Relaxed structures from a DFT study of SiHF3 adsorbed on Si-terminated NbSi2(10-12)

They can include metastable forms and reference structures, such as a clean host or a free molecule. Learned potentials proposed many of the starting structures, and made any amorphous part.

A slab (F3HNb27Si61), relaxed in rev-vdW-DF2 with the first 45 atoms held:
92
Lattice="14.3393 0 0 -4.658 10.7008 0 0 0 25" pbc="T T F"
Si 10.837 1.617 6
Si 6.56 2.243 6.037
Si -0.275 5.184 6
Si 9.787 5.81 6.037
Si 2.952 8.751 6
Si -1.325 9.377 6.037
Si 13.782 0.504 6.487
Si 2.67 4.071 6.487
Si 5.897 7.638 6.487
Nb 8.364 0.541 6.881
Si 4.105 1.081 6.863
Nb 11.592 4.108 6.881
Si 7.332 4.648 6.863
Nb 0.479 7.674 6.881
Si 10.559 8.215 6.863
Nb 0.284 2.986 7.313
Nb 3.511 6.553 7.313
Nb 6.738 10.12 7.313
Nb 1.702 0.082 7.744
Nb 4.929 3.648 7.744
Nb 8.156 7.215 7.744
Si 9.119 3.031 7.763
Si -1.993 6.598 7.763
Si 1.234 10.165 7.763
Si 12.238 1.901 8.138
Si 1.126 5.468 8.138
Si 4.353 9.035 8.138
Si 6.803 2.023 8.588
Si 2.526 2.649 8.626
Si 10.03 5.59 8.588
Si 5.753 6.216 8.626
Si -1.082 9.157 8.588
Si 8.981 9.783 8.626
Si 9.748 0.911 9.076
Si -1.364 4.478 9.076
Si 1.863 8.045 9.076
Nb 4.331 0.947 9.47
Si 0.071 1.487 9.451
Nb 7.558 4.514 9.47
Si 3.298 5.054 9.451
Nb 10.785 8.081 9.47
Si 6.525 8.621 9.451
Nb 10.589 3.393 9.901
Nb -0.523 6.96 9.901
Nb 2.704 10.526 9.901
Nb 12.005 0.492 10.31
Nb 0.891 4.067 10.307
Si 8.324 7.003 10.316
Nb 4.12 7.631 10.304
Si -2.806 10.556 10.321
Si 5.093 3.425 10.354
Si 11.447 5.877 10.704
Si 0.331 9.44 10.708
Si 8.225 2.288 10.75
Si 2.707 2.422 11.195
Si 12.842 3.067 11.171
Si 5.94 5.972 11.229
Si 1.718 6.642 11.183
Si 4.942 10.207 11.18
Si 9.181 9.563 11.255
Si 5.723 1.329 11.696
Si 8.929 4.884 11.702
Si -2.183 8.465 11.71
Nb 0.308 1.379 12.039
Nb 3.518 4.955 12.029
Nb 6.746 8.523 12.036
Si 10.494 1.871 12.207
Si -0.64 5.459 12.205
Si 2.598 9.011 12.208
Nb 3.353 0.219 12.407
Nb 9.82 7.335 12.417
Nb 6.576 3.772 12.576
Nb 7.963 0.881 12.944
Si 1.171 3.78 12.948
Nb 11.21 4.461 12.852
Si 4.385 7.343 12.936
Nb 0.07 8.002 12.855
Si 12.287 0.233 12.952
Si 7.452 6.296 13.13
Si 4.112 2.656 13.173
Si -3.693 9.77 13.216
Si 0.995 10.343 13.525
Si 12.829 2.619 13.572
Si 9.038 3.301 13.55
Si 1.657 6.138 13.581
Si -2.189 6.856 13.591
Si 4.972 9.752 13.575
H 6.7 5.148 14.027
Si 6.528 2.791 15.072
F 7.504 1.441 15.292
F 5.198 2.272 15.838
F 7.148 3.807 16.159

A slab (F3HNb27Si61), relaxed in rev-vdW-DF2 with the first 45 atoms held:
92
Lattice="14.3393 0 0 -4.658 10.7008 0 0 0 25" pbc="T T F"
Si 10.837 1.617 6
Si 6.56 2.243 6.037
Si -0.275 5.184 6
Si 9.787 5.81 6.037
Si 2.952 8.751 6
Si -1.325 9.377 6.037
Si 13.782 0.504 6.487
Si 2.67 4.071 6.487
Si 5.897 7.638 6.487
Nb 8.364 0.541 6.881
Si 4.105 1.081 6.863
Nb 11.592 4.108 6.881
Si 7.332 4.648 6.863
Nb 0.479 7.674 6.881
Si 10.559 8.215 6.863
Nb 0.284 2.986 7.313
Nb 3.511 6.553 7.313
Nb 6.738 10.12 7.313
Nb 1.702 0.082 7.744
Nb 4.929 3.648 7.744
Nb 8.156 7.215 7.744
Si 9.119 3.031 7.763
Si -1.993 6.598 7.763
Si 1.234 10.165 7.763
Si 12.238 1.901 8.138
Si 1.126 5.468 8.138
Si 4.353 9.035 8.138
Si 6.803 2.023 8.588
Si 2.526 2.649 8.626
Si 10.03 5.59 8.588
Si 5.753 6.216 8.626
Si -1.082 9.157 8.588
Si 8.981 9.783 8.626
Si 9.748 0.911 9.076
Si -1.364 4.478 9.076
Si 1.863 8.045 9.076
Nb 4.331 0.947 9.47
Si 0.071 1.487 9.451
Nb 7.558 4.514 9.47
Si 3.298 5.054 9.451
Nb 10.785 8.081 9.47
Si 6.525 8.621 9.451
Nb 10.589 3.393 9.901
Nb -0.523 6.96 9.901
Nb 2.704 10.526 9.901
Nb 11.999 0.495 10.304
Si 5.097 3.429 10.322
Si 8.3 6.984 10.324
Nb 4.124 7.629 10.308
Si -2.806 10.556 10.322
Nb 0.905 4.068 10.385
Si 8.211 2.306 10.713
Si 11.421 5.872 10.71
Si 0.332 9.45 10.72
Si 2.785 2.395 11.152
Si 12.847 3.074 11.21
Si 1.761 6.684 11.166
Si 9.172 9.56 11.214
Si 4.952 10.198 11.175
Si 5.967 5.999 11.256
Si 5.707 1.33 11.694
Si 8.917 4.894 11.723
Si -2.191 8.484 11.716
Nb 0.302 1.367 12.043
Nb 3.55 4.939 12.029
Nb 6.763 8.514 12.035
Si -0.743 5.44 12.128
Si 10.455 1.891 12.206
Si 2.584 9.021 12.194
Nb 3.35 0.204 12.414
Nb 6.571 3.768 12.421
Nb 9.796 7.348 12.41
Si 12.261 0.193 12.941
Nb 7.957 0.876 12.863
Nb 11.173 4.43 12.871
Nb 0.08 8.002 12.904
Si 4.415 7.332 12.954
Si 1.553 3.416 13.119
Si 4.131 2.642 13.24
Si 7.411 6.196 13.235
Si -3.781 9.77 13.202
Si 1.382 5.753 13.327
Si -2.246 6.819 13.528
Si 12.722 2.521 13.592
Si 8.901 3.284 13.602
Si 4.929 9.729 13.569
Si 1.052 10.425 13.579
H 1.149 7.13 14.302
Si -0.6 8.453 15.427
F -1.828 9.479 15.682
F -0.973 7.152 16.312
F 0.599 9.104 16.297

A slab (F3HNb27Si61), relaxed in rev-vdW-DF2 with the first 45 atoms held:
92
Lattice="14.3393 0 0 -4.658 10.7008 0 0 0 25" pbc="T T F"
Si 10.837 1.617 6
Si 6.56 2.243 6.037
Si -0.275 5.184 6
Si 9.787 5.81 6.037
Si 2.952 8.751 6
Si -1.325 9.377 6.037
Si 13.782 0.504 6.487
Si 2.67 4.071 6.487
Si 5.897 7.638 6.487
Nb 8.364 0.541 6.881
Si 4.105 1.081 6.863
Nb 11.592 4.108 6.881
Si 7.332 4.648 6.863
Nb 0.479 7.674 6.881
Si 10.559 8.215 6.863
Nb 0.284 2.986 7.313
Nb 3.511 6.553 7.313
Nb 6.738 10.12 7.313
Nb 1.702 0.082 7.744
Nb 4.929 3.648 7.744
Nb 8.156 7.215 7.744
Si 9.119 3.031 7.763
Si -1.993 6.598 7.763
Si 1.234 10.165 7.763
Si 12.238 1.901 8.138
Si 1.126 5.468 8.138
Si 4.353 9.035 8.138
Si 6.803 2.023 8.588
Si 2.526 2.649 8.626
Si 10.03 5.59 8.588
Si 5.753 6.216 8.626
Si -1.082 9.157 8.588
Si 8.981 9.783 8.626
Si 9.748 0.911 9.076
Si -1.364 4.478 9.076
Si 1.863 8.045 9.076
Nb 4.331 0.947 9.47
Si 0.071 1.487 9.451
Nb 7.558 4.514 9.47
Si 3.298 5.054 9.451
Nb 10.785 8.081 9.47
Si 6.525 8.621 9.451
Nb 10.589 3.393 9.901
Nb -0.523 6.96 9.901
Nb 2.704 10.526 9.901
Nb 12.006 0.494 10.31
Si 5.084 3.424 10.323
Nb 0.894 4.061 10.31
Si 8.312 6.992 10.323
Nb 4.121 7.627 10.308
Si -2.8 10.559 10.324
Si 8.221 2.303 10.712
Si 11.448 5.871 10.712
Si 0.335 9.438 10.712
Si 12.835 3.07 11.182
Si 1.722 6.636 11.181
Si 4.95 10.203 11.183
Si 2.726 2.432 11.256
Si 5.953 5.998 11.255
Si 9.179 9.565 11.257
Si 5.709 1.325 11.709
Si 8.935 4.893 11.71
Si -2.176 8.46 11.71
Nb 0.31 1.385 12.036
Nb 3.538 4.952 12.033
Nb 6.764 8.517 12.036
Si 10.461 1.902 12.216
Si -0.65 5.468 12.215
Si 2.576 9.036 12.215
Nb 3.357 0.204 12.409
Nb 6.584 3.771 12.407
Nb 9.812 7.338 12.409
Si 12.266 0.228 12.946
Nb 7.967 0.886 12.867
Si 1.158 3.797 12.948
Nb 11.194 4.454 12.866
Si 4.38 7.361 12.943
Nb 0.082 8.021 12.867
Si 4.205 2.638 13.206
Si 7.43 6.204 13.207
Si -3.681 9.772 13.207
Si 12.814 2.603 13.577
Si 8.919 3.297 13.606
Si 1.706 6.173 13.578
Si -2.192 6.864 13.606
Si 4.927 9.733 13.579
Si 1.034 10.431 13.607
F 3.448 4.922 16.24
F 5.282 6.719 16.241
H 5.883 4.271 16.274
Si 4.914 5.261 16.753
F 4.876 5.296 18.337

A slab (F3HNb27Si61), relaxed in rev-vdW-DF2 with the first 45 atoms held:
92
Lattice="14.3393 0 0 -4.658 10.7008 0 0 0 25" pbc="T T F"
Si 10.837 1.617 6
Si 6.56 2.243 6.037
Si -0.275 5.184 6
Si 9.787 5.81 6.037
Si 2.952 8.751 6
Si -1.325 9.377 6.037
Si 13.782 0.504 6.487
Si 2.67 4.071 6.487
Si 5.897 7.638 6.487
Nb 8.364 0.541 6.881
Si 4.105 1.081 6.863
Nb 11.592 4.108 6.881
Si 7.332 4.648 6.863
Nb 0.479 7.674 6.881
Si 10.559 8.215 6.863
Nb 0.284 2.986 7.313
Nb 3.511 6.553 7.313
Nb 6.738 10.12 7.313
Nb 1.702 0.082 7.744
Nb 4.929 3.648 7.744
Nb 8.156 7.215 7.744
Si 9.119 3.031 7.763
Si -1.993 6.598 7.763
Si 1.234 10.165 7.763
Si 12.238 1.901 8.138
Si 1.126 5.468 8.138
Si 4.353 9.035 8.138
Si 6.803 2.023 8.588
Si 2.526 2.649 8.626
Si 10.03 5.59 8.588
Si 5.753 6.216 8.626
Si -1.082 9.157 8.588
Si 8.981 9.783 8.626
Si 9.748 0.911 9.076
Si -1.364 4.478 9.076
Si 1.863 8.045 9.076
Nb 4.331 0.947 9.47
Si 0.071 1.487 9.451
Nb 7.558 4.514 9.47
Si 3.298 5.054 9.451
Nb 10.785 8.081 9.47
Si 6.525 8.621 9.451
Nb 10.589 3.393 9.901
Nb -0.523 6.96 9.901
Nb 2.704 10.526 9.901
Nb 12.006 0.494 10.31
Si 5.084 3.424 10.323
Nb 0.894 4.061 10.31
Si 8.312 6.992 10.323
Nb 4.121 7.627 10.308
Si -2.8 10.559 10.323
Si 8.221 2.303 10.712
Si 11.448 5.871 10.712
Si 0.335 9.438 10.712
Si 12.835 3.07 11.182
Si 1.722 6.636 11.181
Si 4.95 10.203 11.183
Si 2.726 2.431 11.256
Si 5.953 5.998 11.255
Si 9.179 9.565 11.257
Si 5.709 1.325 11.709
Si 8.935 4.893 11.71
Si -2.176 8.46 11.71
Nb 0.31 1.385 12.036
Nb 3.538 4.952 12.033
Nb 6.763 8.517 12.036
Si 10.461 1.902 12.216
Si -0.65 5.468 12.215
Si 2.576 9.036 12.215
Nb 3.358 0.204 12.409
Nb 6.584 3.771 12.407
Nb 9.812 7.338 12.409
Si 12.266 0.228 12.946
Nb 7.967 0.886 12.867
Si 1.158 3.797 12.948
Nb 11.194 4.454 12.866
Si 4.38 7.361 12.943
Nb 0.082 8.021 12.867
Si 4.205 2.638 13.206
Si 7.431 6.204 13.207
Si -3.681 9.772 13.207
Si 12.814 2.603 13.577
Si 8.918 3.297 13.606
Si 1.707 6.173 13.578
Si -2.192 6.864 13.606
Si 4.926 9.733 13.579
Si 1.034 10.431 13.607
F 3.445 4.901 16.234
F 5.303 6.672 16.224
H 5.87 4.216 16.277
Si 4.914 5.223 16.747
F 4.875 5.272 18.33
